Relaxed surfaces of Ta6S (C2/c)

Miller indices refer to the conventional cell with roughly a = 14.2 Å, b = 5.3 Å, c = 14.8 Å, beta = 118.0°. A slab's termination, or an adsorbate's site, needn't be the most stable one. Unless it was free, the lattice is the bulk crystal's, which may come from another functional.

A (001) slab (4 S and 24 Ta atoms), relaxed in r2SCAN:
28
Lattice="5.2752 0 0 2.6376 7.0998 0 0 0 26.8498" pbc="T T F"
S 4.812 1.849 7.334
Ta 3.529 5.433 7.748
Ta 6.123 3.869 8.181
Ta 6.092 6.979 8.217
Ta 0.917 0.81 9.189
Ta 3.43 2.932 9.185
Ta 4.802 5.398 10.234
Ta 2.148 5.456 10.19
Ta 6.211 2.89 10.987
Ta 3.41 0.831 11.088
Ta 3.406 3.829 12.095
Ta 3.502 6.998 12.21
S 4.807 1.958 12.843
Ta 6.114 5.272 12.851
Ta 1.799 2.063 13.999
S 3.106 5.376 14.007
Ta 4.411 0.336 14.64
Ta 4.507 3.505 14.755
Ta 4.503 6.504 15.761
Ta 1.701 4.444 15.862
Ta 3.11 1.936 16.616
Ta 5.765 1.878 16.66
Ta 4.483 4.402 17.665
Ta 6.996 6.525 17.66
Ta 1.821 0.356 18.633
Ta 1.79 3.465 18.668
Ta 4.384 1.901 19.102
S 3.101 5.485 19.515

A (001) slab with H added as an adsorbate (1 H, 8 S and 48 Ta atoms), relaxed in r2SCAN with the first 28 atoms held:
57
Lattice="2.6376 7.0998 0 -10.5505 0 0 0 0 26.8498" pbc="T T F"
S -5.739 1.849 6.084
S -0.463 1.849 6.084
Ta -7.022 5.433 6.498
Ta -1.746 5.433 6.498
Ta -4.427 3.869 6.931
Ta 0.848 3.869 6.931
Ta -4.458 6.979 6.967
Ta 0.817 6.979 6.967
Ta -9.634 0.81 7.939
Ta -4.358 0.81 7.939
Ta -7.12 2.932 7.935
Ta -1.845 2.932 7.935
Ta -8.402 5.456 8.94
Ta -3.127 5.456 8.94
Ta -5.748 5.398 8.984
Ta -0.473 5.398 8.984
Ta -4.339 2.89 9.737
Ta 0.936 2.89 9.737
Ta -7.14 0.831 9.838
Ta -1.865 0.831 9.838
Ta -7.145 3.829 10.845
Ta -1.87 3.829 10.845
Ta -7.048 6.998 10.96
Ta -1.773 6.998 10.96
S -5.744 1.958 11.593
S -0.468 1.958 11.593
Ta -4.436 5.272 11.601
Ta 0.839 5.272 11.601
Ta -8.756 2.064 12.757
Ta -3.477 2.062 12.75
S -7.443 5.379 12.759
S -2.166 5.375 12.755
Ta -6.141 0.336 13.387
Ta -0.865 0.336 13.392
Ta -6.045 3.506 13.505
Ta -0.764 3.503 13.509
Ta -6.047 6.504 14.511
Ta -0.775 6.496 14.511
Ta -8.847 4.444 14.618
Ta -3.572 4.446 14.608
Ta -7.439 1.939 15.353
Ta -4.785 1.879 15.405
Ta -2.169 1.933 15.359
Ta 0.484 1.871 15.434
Ta -6.063 4.411 16.418
Ta -0.802 4.406 16.424
Ta -3.552 6.525 16.412
Ta 1.704 6.514 16.42
Ta -8.71 0.367 17.394
Ta -3.459 0.363 17.398
Ta -8.765 3.47 17.411
Ta -3.48 3.454 17.435
Ta -6.143 1.891 17.841
Ta -0.978 1.91 17.857
S -7.437 5.497 18.26
S -2.181 5.491 18.275
H -8.025 1.89 18.614

A (001) slab with H added as an adsorbate (1 H, 8 S and 48 Ta atoms), relaxed in r2SCAN with the first 28 atoms held:
57
Lattice="2.6376 7.0998 0 -10.5505 0 0 0 0 26.8498" pbc="T T F"
S -5.739 1.849 6.084
S -0.463 1.849 6.084
Ta -7.022 5.433 6.498
Ta -1.746 5.433 6.498
Ta -4.427 3.869 6.931
Ta 0.848 3.869 6.931
Ta -4.458 6.979 6.967
Ta 0.817 6.979 6.967
Ta -9.634 0.81 7.939
Ta -4.358 0.81 7.939
Ta -7.12 2.932 7.935
Ta -1.845 2.932 7.935
Ta -8.402 5.456 8.94
Ta -3.127 5.456 8.94
Ta -5.748 5.398 8.984
Ta -0.473 5.398 8.984
Ta -4.339 2.89 9.737
Ta 0.936 2.89 9.737
Ta -7.14 0.831 9.838
Ta -1.865 0.831 9.838
Ta -7.145 3.829 10.845
Ta -1.87 3.829 10.845
Ta -7.048 6.998 10.96
Ta -1.773 6.998 10.96
S -5.744 1.958 11.593
S -0.468 1.958 11.593
Ta -4.436 5.272 11.601
Ta 0.839 5.272 11.601
Ta -3.476 2.065 12.748
Ta -8.747 2.058 12.755
S -7.436 5.381 12.759
S -2.165 5.378 12.756
Ta -6.137 0.336 13.393
Ta -0.859 0.333 13.39
Ta -6.04 3.504 13.508
Ta -0.762 3.504 13.504
Ta -6.036 6.495 14.521
Ta -0.769 6.497 14.511
Ta -8.841 4.44 14.607
Ta -3.566 4.446 14.609
Ta -7.43 1.937 15.394
Ta -4.777 1.874 15.394
Ta -2.161 1.929 15.369
Ta 0.494 1.865 15.384
Ta -6.047 4.406 16.425
Ta -0.786 4.396 16.419
Ta -3.541 6.52 16.42
Ta 1.721 6.509 16.416
Ta -8.737 0.348 17.389
Ta -3.467 0.351 17.404
Ta -8.791 3.435 17.431
Ta -3.489 3.446 17.425
Ta -0.858 1.907 17.839
Ta -6.04 1.889 17.858
S -7.462 5.45 18.26
S -2.17 5.46 18.274
H -9.504 1.904 18.609

A (100) slab (8 S and 48 Ta atoms), relaxed in r2SCAN:
56
Lattice="5.2752 0 0 0 14.8351 0 0 0 26.5199" pbc="T T F"
Ta 0.728 4.99 7.736
Ta 4.547 12.408 7.736
Ta 3.45 6.32 7.889
Ta 1.825 13.737 7.889
S 2.28 1.307 8.032
S 2.995 8.725 8.032
Ta 3.49 3.48 8.445
Ta 1.785 10.897 8.445
Ta 4.427 0.228 8.947
Ta 0.848 7.645 8.947
Ta 0.743 2.867 9.591
Ta 4.532 10.285 9.591
Ta 2.114 5.314 10.19
Ta 3.161 12.732 10.19
Ta 4.752 5.388 10.252
Ta 0.524 12.806 10.252
Ta 1.91 0.401 10.508
Ta 3.365 7.818 10.508
Ta 3.486 2.927 11.24
Ta 1.789 10.345 11.24
S 0.518 1.976 11.877
Ta 0.901 7.363 11.918
S 4.758 9.394 11.877
Ta 4.374 14.781 11.918
Ta 0.84 4.311 12.505
Ta 4.435 11.728 12.505
Ta 3.364 5.701 12.845
Ta 1.911 13.118 12.845
Ta 1.911 0.983 13.675
Ta 3.364 8.4 13.675
Ta 4.435 2.373 14.015
Ta 0.84 9.79 14.015
S 4.758 4.708 14.643
Ta 0.901 6.738 14.602
S 0.518 12.125 14.643
Ta 4.374 14.155 14.602
Ta 1.789 3.756 15.279
Ta 3.486 11.174 15.279
Ta 3.365 6.283 16.012
Ta 1.91 13.7 16.012
Ta 0.524 1.295 16.268
Ta 3.161 1.37 16.33
Ta 4.752 8.713 16.268
Ta 2.114 8.787 16.33
Ta 4.532 3.816 16.929
Ta 0.743 11.234 16.929
Ta 0.848 6.456 17.573
Ta 4.427 13.873 17.573
Ta 1.785 3.204 18.075
Ta 3.49 10.622 18.075
S 2.995 5.377 18.488
S 2.28 12.794 18.488
Ta 1.825 0.364 18.631
Ta 3.45 7.782 18.631
Ta 4.547 1.694 18.784
Ta 0.728 9.111 18.784

A (10-1) slab (8 S and 48 Ta atoms), relaxed in r2SCAN:
56
Lattice="5.2752 0 0 0 14.9469 0 0 0 26.3761" pbc="T T F"
Ta 0.974 4.263 7.683
Ta 1.663 11.736 7.683
Ta 3.514 2.852 7.8
Ta 4.399 10.325 7.8
S 3.059 0.338 7.988
S 4.853 7.811 7.988
Ta 3.509 5.696 8.515
Ta 4.404 13.169 8.515
Ta 0.94 1.574 8.74
Ta 1.697 9.047 8.74
Ta 0.952 6.302 9.714
Ta 1.685 13.775 9.714
Ta 4.853 3.727 10.091
Ta 3.06 11.2 10.091
Ta 2.22 3.714 10.174
Ta 0.418 11.188 10.174
Ta 3.575 1.159 10.366
Ta 4.338 8.632 10.366
Ta 3.498 5.971 11.513
Ta 4.415 13.444 11.513
Ta 0.843 1.648 11.772
Ta 1.795 9.121 11.772
S 0.407 7.082 11.972
S 2.231 14.555 11.972
Ta 0.823 4.663 12.403
Ta 1.815 12.136 12.403
Ta 3.642 3.281 12.707
Ta 4.271 10.754 12.707
Ta 3.642 0.765 13.669
Ta 4.271 8.238 13.669
Ta 1.815 6.856 13.973
Ta 0.823 14.329 13.973
S 2.231 4.437 14.404
S 0.407 11.911 14.404
Ta 0.843 2.397 14.604
Ta 1.795 9.871 14.604
Ta 4.415 5.548 14.863
Ta 3.498 13.021 14.863
Ta 3.575 2.887 16.01
Ta 4.338 10.36 16.01
Ta 2.22 0.331 16.202
Ta 0.418 7.804 16.202
Ta 4.853 0.319 16.285
Ta 3.06 7.792 16.285
Ta 1.685 5.217 16.662
Ta 0.952 12.691 16.662
Ta 0.94 2.472 17.636
Ta 1.697 9.945 17.636
Ta 4.404 5.823 17.861
Ta 3.509 13.296 17.861
S 3.059 3.708 18.389
S 4.853 11.181 18.389
Ta 3.514 1.194 18.577
Ta 4.399 8.667 18.577
Ta 1.663 7.256 18.694
Ta 0.974 14.729 18.694

A (110) slab (12 S and 72 Ta atoms), relaxed in r2SCAN:
84
Lattice="7.574 0 0 1.0284 13.313 0 0 0 29.2644" pbc="T T F"
S 3.495 13.307 7.358
Ta 2.308 9.498 7.977
Ta 7.132 10.69 8.074
Ta 4.449 1.391 8.214
Ta 1.148 13.006 8.259
Ta 5.034 8.531 8.397
S 6.371 6.436 8.558
Ta 4.113 11.317 8.79
Ta 2.525 3.444 8.899
Ta 3.026 6.604 8.911
Ta 5.207 4.251 9.074
Ta 7.054 2.303 9.415
Ta 8.071 8.156 9.36
Ta 2.12 0.641 9.869
Ta 0.496 5.169 9.902
Ta 6.398 12.785 9.883
Ta 1.437 11.028 10.277
Ta 6.207 9.894 10.447
Ta 3.344 8.918 10.669
Ta 4.338 2.172 10.925
S 1.84 6.93 11.136
Ta 5.746 6.918 11.085
Ta 3.434 5.013 11.158
Ta 1.53 2.981 11.414
Ta 4.231 11.629 11.58
Ta 7.167 0.884 11.797
Ta 6.31 3.835 11.879
S 4.755 0.124 12.273
Ta 8.022 8.538 12.416
S 1.997 12.262 12.362
Ta 7.164 11.468 12.684
Ta 5.214 9.358 12.876
Ta 2.487 0.822 12.963
Ta 0.887 5.441 12.963
S 4.958 5.449 13.14
Ta 3.294 7.221 13.273
Ta 2.384 10.125 13.539
Ta 3.387 3.61 13.795
Ta 0.547 2.636 13.902
Ta 5.346 1.571 14.171
Ta 6.307 7.154 14.258
Ta 4.662 11.773 14.597
Ta 1.295 13.047 14.668
Ta 6.195 4.352 15.006
Ta 7.157 9.935 15.093
Ta 4.381 8.871 15.362
Ta 1.541 7.896 15.47
Ta 2.545 1.381 15.726
Ta 1.634 4.286 15.992
S 7.544 6.057 16.124
Ta 4.041 6.066 16.302
Ta 2.441 10.685 16.302
Ta 7.289 2.148 16.388
Ta 5.338 0.039 16.58
Ta 4.48 2.968 16.848
S 3.96 12.557 16.902
S 7.747 11.382 16.992
Ta 6.192 7.672 17.385
Ta 5.335 10.622 17.467
Ta 1.726 13.19 17.684
Ta 3.398 8.526 17.85
S 3.088 4.577 18.128
Ta 1.494 6.494 18.107
Ta 6.757 4.589 18.179
Ta 8.164 9.334 18.339
Ta 1.584 2.588 18.595
Ta 6.295 1.613 18.817
Ta 3.491 0.478 18.987
Ta 4.432 6.337 19.362
Ta 2.808 10.865 19.395
Ta 7.132 12.034 19.381
Ta 5.449 9.203 19.85
Ta 4.431 3.351 19.904
Ta 7.296 7.256 20.191
Ta 1.902 4.903 20.353
Ta 2.403 8.062 20.366
Ta 0.815 0.189 20.474
S 6.131 5.071 20.706
Ta 7.468 2.975 20.867
Ta 4.809 11.813 21.005
Ta 8.053 10.116 21.05
Ta 5.371 0.816 21.19
Ta 2.62 2.009 21.287
S 2.461 11.512 21.906
